Relaxed structures: P42/mnm MgF2(101) on Pnma NdBO3(011)

2 cells of MgF2(101) on 1 of NdBO3(011), with [10-1] along [100]; the film is strained by +3.8% and +3.6% in the plane and −2.6% along its normal. The learned potential PET-MAD placed the film on the substrate, for up to three pairs of terminations. DFT then relaxed up to 6 Å on each side of the interface, with the rest of the substrate held and the rest of the film rigid, and the same atoms of each slab alone.

The interface (20 B, 64 F, 32 Mg, 20 Nd and 60 O atoms), relaxed in r2SCAN+rVV10:
196
Lattice="5.6952 0 0 0 9.5193 0 0 0 53.76" pbc="T T F"
O 0.694 4.676 6.609
O 2.148 9.434 6.609
Nd 1.452 2.323 6.74
Nd 1.401 7.08 6.741
O 5.188 1.205 7.315
O 3.358 5.965 7.315
O 5.182 8.278 7.349
O 3.361 3.519 7.351
B 3.351 4.753 7.939
B 5.192 9.512 7.937
B 0.542 4.682 7.963
B 2.301 9.441 7.963
O 2.304 1.113 8.659
O 0.593 3.514 8.698
O 0.544 5.872 8.66
O 2.254 8.274 8.698
O 5.141 0.011 9.34
O 3.403 4.771 9.341
Nd 4.255 2.391 9.466
Nd 4.289 7.153 9.465
Nd 1.364 0.102 10.904
Nd 1.485 4.861 10.906
O 2.33 2.445 11.074
O 0.518 7.204 11.075
O 5.119 3.803 11.622
O 3.424 8.563 11.622
O 5.191 1.429 11.709
O 3.352 6.188 11.709
B 5.215 2.646 12.344
B 3.328 7.406 12.344
B 2.367 2.475 12.451
B 0.48 7.234 12.451
O 2.343 3.693 13.086
O 0.504 8.452 13.086
O 2.271 1.318 13.173
O 0.577 6.078 13.173
O 5.191 2.682 13.717
O 3.352 7.441 13.717
Nd 4.316 0.266 13.829
Nd 4.227 5.025 13.829
Nd 1.379 2.764 15.24
Nd 1.469 7.524 15.24
O 0.504 0.348 15.353
O 2.343 5.108 15.353
O 3.424 1.712 15.897
O 5.119 6.471 15.897
O 5.191 4.097 15.984
O 3.352 8.856 15.984
B 3.328 0.555 16.619
B 5.215 5.314 16.619
B 0.48 0.383 16.726
B 2.367 5.143 16.726
O 0.504 1.601 17.361
O 2.271 3.986 17.448
O 2.343 6.361 17.361
O 0.577 8.746 17.448
O 3.352 0.59 17.992
O 5.191 5.35 17.992
Nd 4.316 2.934 18.105
Nd 4.227 7.693 18.105
Nd 1.469 0.673 19.516
Nd 1.379 5.432 19.516
O 0.504 3.016 19.629
O 2.343 7.776 19.629
O 3.424 4.38 20.173
O 5.119 9.139 20.173
O 3.352 2.005 20.259
O 5.191 6.765 20.259
B 3.328 3.223 20.895
B 5.215 7.983 20.895
B 0.48 3.051 21.002
B 2.367 7.811 21.002
O 0.504 4.269 21.637
O 2.343 9.029 21.637
O 0.579 1.899 21.736
O 2.266 6.647 21.713
O 3.348 3.24 22.272
O 5.159 8.012 22.267
Nd 4.332 5.595 22.357
Nd 4.236 0.824 22.455
Nd 1.4 7.981 23.737
Nd 1.429 3.454 23.8
O 0.451 5.63 23.94
O 2.82 0.306 24.375
O 5.564 0.046 24.536
O 5.134 2.335 24.474
O 3.325 4.739 24.477
O 3.488 7.054 24.454
B 5.285 1.191 25.231
B 3.498 5.9 25.193
B 0.589 5.773 25.355
B 2.395 0.895 25.587
O 2.285 2.252 25.594
O 0.649 7.056 25.783
O 0.73 4.608 26.044
Nd 4.233 3.514 26.317
Nd 4.278 8.348 26.275
O 3.846 5.869 26.515
O 4.937 1.159 26.566
O 2.218 0.062 26.655
F 2.976 2.781 28.168
F 5.609 3.194 28.226
F 2.969 7.566 28.169
F 5.586 8.003 28.191
Mg 1.637 8.944 28.52
Mg 1.543 4.059 28.733
Mg 4.52 1.641 28.775
Mg 4.406 6.463 28.794
F 0.423 5.582 29.347
F 3.338 0.266 29.406
F 0.517 0.839 29.392
F 3.244 5.008 29.375
F 1.689 7.989 30.425
F 4.56 2.577 30.535
F 1.699 3.203 30.501
F 4.533 7.327 30.547
Mg 0.539 1.695 31.203
Mg 3.38 4.077 31.182
Mg 0.553 6.51 31.161
Mg 3.344 8.833 31.167
F 5.035 0.225 31.879
F 2.194 0.802 31.897
F 5.053 4.994 31.868
F 2.198 5.573 31.872
F 0.624 2.625 32.945
F 3.465 3.186 32.944
F 0.632 7.394 32.93
F 3.459 7.942 32.942
Mg 2.276 1.715 33.651
Mg 5.125 4.095 33.653
Mg 2.276 6.474 33.651
Mg 5.125 8.854 33.653
F 1.067 0.267 34.374
F 3.918 0.78 34.376
F 1.067 5.027 34.374
F 3.918 5.54 34.376
F 2.365 2.649 35.388
F 5.216 3.162 35.392
F 2.365 7.408 35.388
F 5.216 7.922 35.392
Mg 4.004 1.715 36.112
Mg 1.158 4.095 36.114
Mg 4.004 6.474 36.112
Mg 1.158 8.854 36.114
F 2.795 0.267 36.836
F 5.646 0.78 36.837
F 2.795 5.027 36.836
F 5.646 5.54 36.837
F 4.092 2.649 37.85
F 4.092 7.408 37.85
F 1.249 3.162 37.854
F 1.249 7.922 37.854
Mg 0.037 1.715 38.574
Mg 2.886 4.095 38.575
Mg 0.037 6.474 38.574
Mg 2.886 8.854 38.575
F 4.523 0.267 39.297
F 1.678 0.78 39.299
F 4.523 5.027 39.297
F 1.678 5.54 39.299
F 0.125 2.649 40.311
F 2.977 3.162 40.315
F 0.125 7.408 40.311
F 2.977 7.922 40.315
Mg 1.765 1.715 41.035
Mg 4.613 4.095 41.037
Mg 1.765 6.474 41.035
Mg 4.613 8.854 41.037
F 0.556 0.267 41.759
F 3.406 0.78 41.76
F 0.556 5.027 41.759
F 3.406 5.54 41.76
F 1.847 2.64 42.791
F 4.692 3.17 42.794
F 1.847 7.399 42.791
F 4.692 7.93 42.794
Mg 3.492 1.737 43.514
Mg 0.644 4.069 43.513
Mg 3.492 6.497 43.514
Mg 0.644 8.828 43.513
F 2.28 0.272 44.174
F 5.126 0.77 44.175
F 2.28 5.032 44.174
F 5.126 5.53 44.175
F 3.613 2.669 45.323
F 0.765 3.138 45.324
F 3.613 7.429 45.323
F 0.765 7.898 45.324
Mg 5.296 1.566 45.939
Mg 2.446 4.238 45.941
Mg 5.296 6.326 45.939
Mg 2.446 8.997 45.941
F 3.976 0.354 46.672
F 1.132 0.695 46.676
F 3.976 5.114 46.672
F 1.132 5.455 46.676

The strained slab of P42/mnm MgF2(101) alone (64 F and 32 Mg atoms), relaxed in r2SCAN+rVV10:
96
Lattice="5.6952 0 0 0 9.5193 0 0 0 32" pbc="T T F"
F 2.944 2.602 6.676
F 0.096 2.955 6.676
F 2.944 7.362 6.676
F 0.096 7.716 6.676
Mg 4.479 1.736 7.4
Mg 1.631 3.82 7.4
Mg 4.479 6.496 7.4
Mg 1.631 8.58 7.4
F 3.321 0.163 8.02
F 0.472 0.634 8.02
F 3.32 4.923 8.02
F 0.472 5.393 8.021
F 4.65 2.525 9.17
F 1.802 3.033 9.171
F 4.65 7.284 9.17
F 1.802 7.792 9.171
Mg 0.596 1.561 9.822
Mg 3.444 3.996 9.822
Mg 0.596 6.32 9.822
Mg 3.444 8.756 9.822
F 5.089 0.133 10.547
F 2.241 0.664 10.547
F 5.09 4.893 10.547
F 2.241 5.424 10.547
F 0.673 2.499 11.582
F 3.521 3.058 11.583
F 0.673 7.259 11.582
F 3.521 7.818 11.583
Mg 2.324 1.589 12.304
Mg 5.173 3.969 12.306
Mg 2.324 6.349 12.304
Mg 5.173 8.729 12.306
F 1.115 0.141 13.027
F 3.966 0.654 13.029
F 1.115 4.901 13.027
F 3.966 5.414 13.029
F 2.412 2.523 14.041
F 5.264 3.037 14.045
F 2.412 7.283 14.041
F 5.264 7.796 14.045
Mg 4.052 1.589 14.766
Mg 1.205 3.969 14.767
Mg 4.052 6.349 14.766
Mg 1.205 8.729 14.767
F 2.843 0.141 15.489
F 5.693 0.654 15.491
F 2.843 4.901 15.489
F 5.693 5.414 15.491
F 4.14 2.523 16.503
F 1.296 3.037 16.507
F 4.14 7.283 16.503
F 1.296 7.796 16.507
Mg 0.085 1.589 17.227
Mg 2.933 3.969 17.229
Mg 0.085 6.349 17.227
Mg 2.933 8.729 17.229
F 4.571 0.141 17.951
F 1.726 0.654 17.952
F 4.571 4.901 17.951
F 1.726 5.414 17.952
F 0.173 2.523 18.965
F 3.024 3.037 18.968
F 0.173 7.283 18.965
F 3.024 7.796 18.968
Mg 1.812 1.589 19.689
Mg 4.661 3.969 19.69
Mg 1.812 6.349 19.689
Mg 4.661 8.729 19.69
F 0.603 0.141 20.412
F 3.454 0.654 20.414
F 0.603 4.901 20.412
F 3.454 5.414 20.414
F 1.895 2.514 21.444
F 4.74 3.045 21.447
F 1.895 7.274 21.444
F 4.74 7.804 21.447
Mg 3.539 1.612 22.167
Mg 0.692 3.943 22.166
Mg 3.539 6.371 22.167
Mg 0.692 8.703 22.166
F 2.328 0.146 22.827
F 5.173 0.645 22.828
F 2.328 4.906 22.827
F 5.173 5.404 22.828
F 3.661 2.543 23.977
F 0.813 3.013 23.977
F 3.661 7.303 23.977
F 0.813 7.772 23.977
Mg 5.343 1.44 24.593
Mg 2.494 4.112 24.594
Mg 5.343 6.2 24.593
Mg 2.494 8.872 24.594
F 4.023 0.228 25.326
F 1.179 0.57 25.33
F 4.023 4.988 25.326
F 1.179 5.329 25.33
